Relaxed crystal structures

Ba24Sr7YbO32 (R3m), relaxed in r2SCAN0:
{"group": "R3m", "cell": {"a": 15.388, "c": 18.845}, "sites": [["Ba", "9b", 0.0833, 0.9167, 0], ["Ba", "9b", 0.0833, 0.9167, 0.5002], ["Ba", "9b", 0.2497, 0.7503, 0.3332], ["Ba", "9b", 0.2505, 0.7495, 0.8343], ["Ba", "18c", 0.0005, 0.2504, 0.8331], ["Ba", "18c", 0.0008, 0.249, 0.3327], ["Sr", "3a", 0, 0, 0.8359], ["Sr", "9b", 0.1658, 0.8342, 0.1692], ["Sr", "9b", 0.1671, 0.8329, 0.6695], ["Yb", "3a", 0, 0, 0.3449], ["O", "3a", 0, 0, 0.0835], ["O", "3a", 0, 0, 0.5833], ["O", "9b", 0.0863, 0.9137, 0.7453], ["O", "9b", 0.0889, 0.9111, 0.2421], ["O", "9b", 0.1665, 0.8335, 0.4167], ["O", "9b", 0.1668, 0.8332, 0.9169], ["O", "9b", 0.2528, 0.7472, 0.5788], ["O", "9b", 0.2581, 0.7419, 0.0739], ["O", "18c", 0.0855, 0.4134, 0.7451], ["O", "18c", 0.087, 0.4137, 0.2446]]}

Ba3SrO4 (R3m), relaxed in r2SCAN0:
{"group": "R3m", "cell": {"a": 7.697, "c": 9.423}, "sites": [["Ba", "9b", 0.1665, 0.8335, 0.3333], ["Sr", "3a", 0, 0, 0.0051], ["O", "3a", 0, 0, 0.5001], ["O", "9b", 0.8389, 0.1611, 0.1584]]}

Ba24Sr7PbO32 (R3m), relaxed in r2SCAN0:
{"group": "R3m", "cell": {"a": 15.396, "c": 18.904}, "sites": [["Ba", "9b", 0.0821, 0.9179, 0], ["Ba", "9b", 0.0833, 0.9167, 0.5006], ["Ba", "9b", 0.2487, 0.7513, 0.3315], ["Ba", "9b", 0.2497, 0.7503, 0.8347], ["Ba", "18c", 0.0835, 0.416, 0.0023], ["Ba", "18c", 0.0861, 0.4158, 0.5053], ["Sr", "3a", 0, 0, 0.3321], ["Sr", "9b", 0.1647, 0.8353, 0.6701], ["Sr", "9b", 0.166, 0.834, 0.1662], ["Pb", "3a", 0, 0, 0.8157], ["O", "3a", 0, 0, 0.0846], ["O", "3a", 0, 0, 0.5839], ["O", "9b", 0.0744, 0.9256, 0.7554], ["O", "9b", 0.0811, 0.9189, 0.2554], ["O", "9b", 0.1655, 0.8345, 0.9178], ["O", "9b", 0.1675, 0.8325, 0.4183], ["O", "9b", 0.2367, 0.7633, 0.6005], ["O", "9b", 0.2483, 0.7517, 0.0875], ["O", "18c", 0.0025, 0.2506, 0.5877], ["O", "18c", 0.0049, 0.2548, 0.0909]]}

Ba24Sr7ZnO32 (R3m), relaxed in r2SCAN0:
{"group": "R3m", "cell": {"a": 15.357, "c": 18.931}, "sites": [["Ba", "9b", 0.0818, 0.9182, 0], ["Ba", "9b", 0.0838, 0.9162, 0.5], ["Ba", "9b", 0.2474, 0.7526, 0.3293], ["Ba", "9b", 0.2494, 0.7506, 0.8346], ["Ba", "18c", 0.0834, 0.4152, 0.0018], ["Ba", "18c", 0.0902, 0.4202, 0.5045], ["Sr", "3a", 0, 0, 0.3314], ["Sr", "9b", 0.1652, 0.8348, 0.6694], ["Sr", "9b", 0.1656, 0.8344, 0.1652], ["Zn", "3a", 0, 0, 0.7793], ["O", "3a", 0, 0, 0.085], ["O", "3a", 0, 0, 0.5851], ["O", "9b", 0.0712, 0.9288, 0.7582], ["O", "9b", 0.0812, 0.9188, 0.2554], ["O", "9b", 0.1653, 0.8347, 0.9176], ["O", "9b", 0.1674, 0.8326, 0.4177], ["O", "9b", 0.2378, 0.7622, 0.6015], ["O", "9b", 0.2478, 0.7522, 0.0879], ["O", "18c", 0.0045, 0.2519, 0.588], ["O", "18c", 0.0039, 0.2549, 0.091]]}

Ba24Sr7MnO32 (R3m), relaxed in r2SCAN:
{"group": "R3m", "cell": {"a": 15.435, "c": 18.993}, "sites": [["Ba", "9b", 0.0819, 0.9181, 0], ["Ba", "9b", 0.0837, 0.9163, 0.5002], ["Ba", "9b", 0.248, 0.752, 0.3303], ["Ba", "9b", 0.2494, 0.7506, 0.8346], ["Ba", "18c", 0.0833, 0.4154, 0.0019], ["Ba", "18c", 0.0894, 0.4196, 0.5044], ["Sr", "3a", 0, 0, 0.3308], ["Sr", "9b", 0.1651, 0.8349, 0.6689], ["Sr", "9b", 0.1659, 0.8341, 0.1649], ["Mn", "3a", 0, 0, 0.7901], ["O", "3a", 0, 0, 0.0851], ["O", "3a", 0, 0, 0.5848], ["O", "9b", 0.0716, 0.9284, 0.7593], ["O", "9b", 0.0804, 0.9196, 0.2567], ["O", "9b", 0.1654, 0.8346, 0.9177], ["O", "9b", 0.1673, 0.8327, 0.4179], ["O", "9b", 0.2382, 0.7618, 0.6012], ["O", "9b", 0.2469, 0.7531, 0.0894], ["O", "18c", 0.0053, 0.2553, 0.0919], ["O", "18c", 0.0058, 0.2523, 0.5895]]}

Ba24Sr7PbO32 (R3m), relaxed in r2SCAN:
{"group": "R3m", "cell": {"a": 15.466, "c": 18.98}, "sites": [["Ba", "9b", 0.0822, 0.9178, 0], ["Ba", "9b", 0.0833, 0.9167, 0.5004], ["Ba", "9b", 0.2487, 0.7513, 0.3314], ["Ba", "9b", 0.2497, 0.7503, 0.8345], ["Ba", "18c", 0.0835, 0.416, 0.0021], ["Ba", "18c", 0.086, 0.416, 0.5049], ["Sr", "3a", 0, 0, 0.331], ["Sr", "9b", 0.1643, 0.8357, 0.6691], ["Sr", "9b", 0.1662, 0.8338, 0.1655], ["Pb", "3a", 0, 0, 0.8161], ["O", "3a", 0, 0, 0.0845], ["O", "3a", 0, 0, 0.5838], ["O", "9b", 0.0754, 0.9246, 0.755], ["O", "9b", 0.0803, 0.9197, 0.2565], ["O", "9b", 0.1656, 0.8344, 0.9178], ["O", "9b", 0.1674, 0.8326, 0.4182], ["O", "9b", 0.2371, 0.7629, 0.6002], ["O", "9b", 0.2473, 0.7527, 0.0888], ["O", "18c", 0.0039, 0.2513, 0.5886], ["O", "18c", 0.0062, 0.2552, 0.0916]]}

Ba24Sr7PrO32 (R3m), relaxed in r2SCAN:
{"group": "R3m", "cell": {"a": 15.45, "c": 18.915}, "sites": [["Ba", "9b", 0.0833, 0.9167, 0], ["Ba", "9b", 0.083, 0.917, 0.4999], ["Ba", "9b", 0.2496, 0.7504, 0.333], ["Ba", "9b", 0.2498, 0.7502, 0.8332], ["Ba", "18c", 0.0001, 0.2498, 0.3335], ["Ba", "18c", 0.0829, 0.4158, 0.5007], ["Sr", "3a", 0, 0, 0.3367], ["Sr", "9b", 0.1639, 0.8361, 0.6712], ["Sr", "9b", 0.1672, 0.8328, 0.1703], ["Pr", "3a", 0, 0, 0.8331], ["O", "3a", 0, 0, 0.0828], ["O", "3a", 0, 0, 0.584], ["O", "9b", 0.0805, 0.9195, 0.7519], ["O", "9b", 0.0873, 0.9127, 0.2449], ["O", "9b", 0.1663, 0.8337, 0.9169], ["O", "9b", 0.1668, 0.8332, 0.4173], ["O", "9b", 0.2526, 0.7474, 0.0798], ["O", "9b", 0.2592, 0.7408, 0.5726], ["O", "18c", 0.0855, 0.4157, 0.2478], ["O", "18c", 0.0872, 0.4116, 0.7447]]}

Ba24Sr7GeO32 (R3m), relaxed in r2SCAN:
{"group": "R3m", "cell": {"a": 15.431, "c": 18.995}, "sites": [["Ba", "9b", 0.0809, 0.9191, 0], ["Ba", "9b", 0.0836, 0.9164, 0.5015], ["Ba", "9b", 0.249, 0.751, 0.3323], ["Ba", "9b", 0.2493, 0.7507, 0.836], ["Ba", "18c", 0.083, 0.4151, 0.0038], ["Ba", "18c", 0.09, 0.4185, 0.5078], ["Sr", "3a", 0, 0, 0.3321], ["Sr", "9b", 0.1639, 0.8361, 0.6724], ["Sr", "9b", 0.1658, 0.8342, 0.167], ["Ge", "3a", 0, 0, 0.8074], ["O", "3a", 0, 0, 0.0863], ["O", "3a", 0, 0, 0.5839], ["O", "9b", 0.0648, 0.9352, 0.7606], ["O", "9b", 0.0806, 0.9194, 0.2581], ["O", "9b", 0.1648, 0.8352, 0.9191], ["O", "9b", 0.168, 0.832, 0.4195], ["O", "9b", 0.2347, 0.7653, 0.6061], ["O", "9b", 0.247, 0.753, 0.0904], ["O", "18c", 0.0043, 0.2561, 0.0943], ["O", "18c", 0.0053, 0.2518, 0.5907]]}

Ba24Sr7PrO32 (R3m), relaxed in r2SCAN0:
{"group": "R3m", "cell": {"a": 15.375, "c": 18.83}, "sites": [["Ba", "9b", 0.0833, 0.9167, 0], ["Ba", "9b", 0.0832, 0.9168, 0.4999], ["Ba", "9b", 0.2497, 0.7503, 0.3329], ["Ba", "9b", 0.2499, 0.7501, 0.8332], ["Ba", "18c", 0.0001, 0.25, 0.3334], ["Ba", "18c", 0.0831, 0.4161, 0.5005], ["Sr", "3a", 0, 0, 0.3361], ["Sr", "9b", 0.1647, 0.8353, 0.6698], ["Sr", "9b", 0.1669, 0.8331, 0.1691], ["Pr", "3a", 0, 0, 0.833], ["O", "3a", 0, 0, 0.083], ["O", "3a", 0, 0, 0.5838], ["O", "9b", 0.0792, 0.9208, 0.7535], ["O", "9b", 0.0865, 0.9135, 0.2461], ["O", "9b", 0.1664, 0.8336, 0.9168], ["O", "9b", 0.1668, 0.8332, 0.4171], ["O", "9b", 0.2517, 0.7483, 0.0809], ["O", "9b", 0.2583, 0.7417, 0.5742], ["O", "18c", 0.0842, 0.4166, 0.2491], ["O", "18c", 0.0863, 0.4129, 0.7461]]}

YbO (Fm-3m), no spin, relaxed in r2SCAN0:
{"group": "Fm-3m", "cell": {"a": 4.848}, "sites": [["Yb", "4a", 0, 0, 0], ["O", "4b", 0.5, 0.5, 0.5]]}

Ba24Sr7MgO32 (R3m), relaxed in r2SCAN0:
{"group": "R3m", "cell": {"a": 15.368, "c": 18.901}, "sites": [["Ba", "9b", 0.082, 0.918, 0], ["Ba", "9b", 0.0838, 0.9162, 0.5005], ["Ba", "9b", 0.2481, 0.7519, 0.3308], ["Ba", "9b", 0.2496, 0.7504, 0.8346], ["Ba", "18c", 0.0834, 0.4155, 0.0017], ["Ba", "18c", 0.089, 0.4197, 0.5038], ["Sr", "3a", 0, 0, 0.3316], ["Sr", "9b", 0.1658, 0.8342, 0.1652], ["Sr", "9b", 0.1659, 0.8341, 0.6684], ["Mg", "3a", 0, 0, 0.7894], ["O", "3a", 0, 0, 0.0848], ["O", "3a", 0, 0, 0.5852], ["O", "9b", 0.0706, 0.9294, 0.7608], ["O", "9b", 0.0809, 0.9191, 0.2556], ["O", "9b", 0.1657, 0.8343, 0.9177], ["O", "9b", 0.1672, 0.8328, 0.4178], ["O", "9b", 0.239, 0.761, 0.5996], ["O", "9b", 0.2475, 0.7525, 0.0885], ["O", "18c", 0.0045, 0.2545, 0.0908], ["O", "18c", 0.0052, 0.2521, 0.589]]}

Ba24Sr7LaO32 (R3m), relaxed in r2SCAN0:
{"group": "R3m", "cell": {"a": 15.391, "c": 18.836}, "sites": [["Ba", "9b", 0.083, 0.917, 0], ["Ba", "9b", 0.0835, 0.9165, 0.5007], ["Ba", "9b", 0.2494, 0.7506, 0.8328], ["Ba", "9b", 0.2499, 0.7501, 0.3335], ["Ba", "18c", 0.0001, 0.2497, 0.8337], ["Ba", "18c", 0.0821, 0.4152, 0.0008], ["Sr", "3a", 0, 0, 0.8361], ["Sr", "9b", 0.1636, 0.8364, 0.1716], ["Sr", "9b", 0.1671, 0.8329, 0.6698], ["La", "3a", 0, 0, 0.3338], ["O", "3a", 0, 0, 0.0845], ["O", "3a", 0, 0, 0.5831], ["O", "9b", 0.0823, 0.9177, 0.2506], ["O", "9b", 0.0865, 0.9135, 0.7461], ["O", "9b", 0.1663, 0.8337, 0.4174], ["O", "9b", 0.1668, 0.8332, 0.9177], ["O", "9b", 0.252, 0.748, 0.5808], ["O", "9b", 0.2595, 0.7405, 0.0726], ["O", "18c", 0.0851, 0.4157, 0.7483], ["O", "18c", 0.0868, 0.4126, 0.2457]]}

Ba24Sr7SnO32 (R3m), relaxed in r2SCAN0:
{"group": "R3m", "cell": {"a": 15.384, "c": 18.919}, "sites": [["Ba", "9b", 0.0812, 0.9188, 0], ["Ba", "9b", 0.0834, 0.9166, 0.5015], ["Ba", "9b", 0.2484, 0.7516, 0.3317], ["Ba", "9b", 0.2495, 0.7505, 0.8359], ["Ba", "18c", 0.0835, 0.4156, 0.0038], ["Ba", "18c", 0.0878, 0.4163, 0.5078], ["Sr", "3a", 0, 0, 0.3332], ["Sr", "9b", 0.164, 0.836, 0.6735], ["Sr", "9b", 0.1656, 0.8344, 0.1677], ["Sn", "3a", 0, 0, 0.8127], ["O", "3a", 0, 0, 0.0859], ["O", "3a", 0, 0, 0.5844], ["O", "9b", 0.0694, 0.9306, 0.7583], ["O", "9b", 0.0813, 0.9187, 0.2567], ["O", "9b", 0.1651, 0.8349, 0.9191], ["O", "9b", 0.1678, 0.8322, 0.4195], ["O", "9b", 0.2341, 0.7659, 0.6049], ["O", "9b", 0.2484, 0.7516, 0.0886], ["O", "18c", 0.0021, 0.2502, 0.589], ["O", "18c", 0.0036, 0.2552, 0.0928]]}

Ba24Sr7CaO32 (R3m), relaxed in r2SCAN0:
{"group": "R3m", "cell": {"a": 15.387, "c": 18.838}, "sites": [["Ba", "9b", 0.0833, 0.9167, 0], ["Ba", "9b", 0.0832, 0.9168, 0.4998], ["Ba", "9b", 0.2498, 0.7502, 0.3331], ["Ba", "9b", 0.2504, 0.7496, 0.8343], ["Ba", "18c", 0.0004, 0.2504, 0.8332], ["Ba", "18c", 0.0006, 0.2489, 0.3329], ["Sr", "3a", 0, 0, 0.8358], ["Sr", "9b", 0.1657, 0.8343, 0.1694], ["Sr", "9b", 0.167, 0.833, 0.6694], ["Ca", "3a", 0, 0, 0.3455], ["O", "3a", 0, 0, 0.0836], ["O", "3a", 0, 0, 0.5832], ["O", "9b", 0.0863, 0.9137, 0.7454], ["O", "9b", 0.0886, 0.9114, 0.2427], ["O", "9b", 0.1665, 0.8335, 0.4167], ["O", "9b", 0.1668, 0.8332, 0.9169], ["O", "9b", 0.2527, 0.7473, 0.5789], ["O", "9b", 0.258, 0.742, 0.0738], ["O", "18c", 0.0856, 0.4136, 0.7453], ["O", "18c", 0.0869, 0.4137, 0.2447]]}
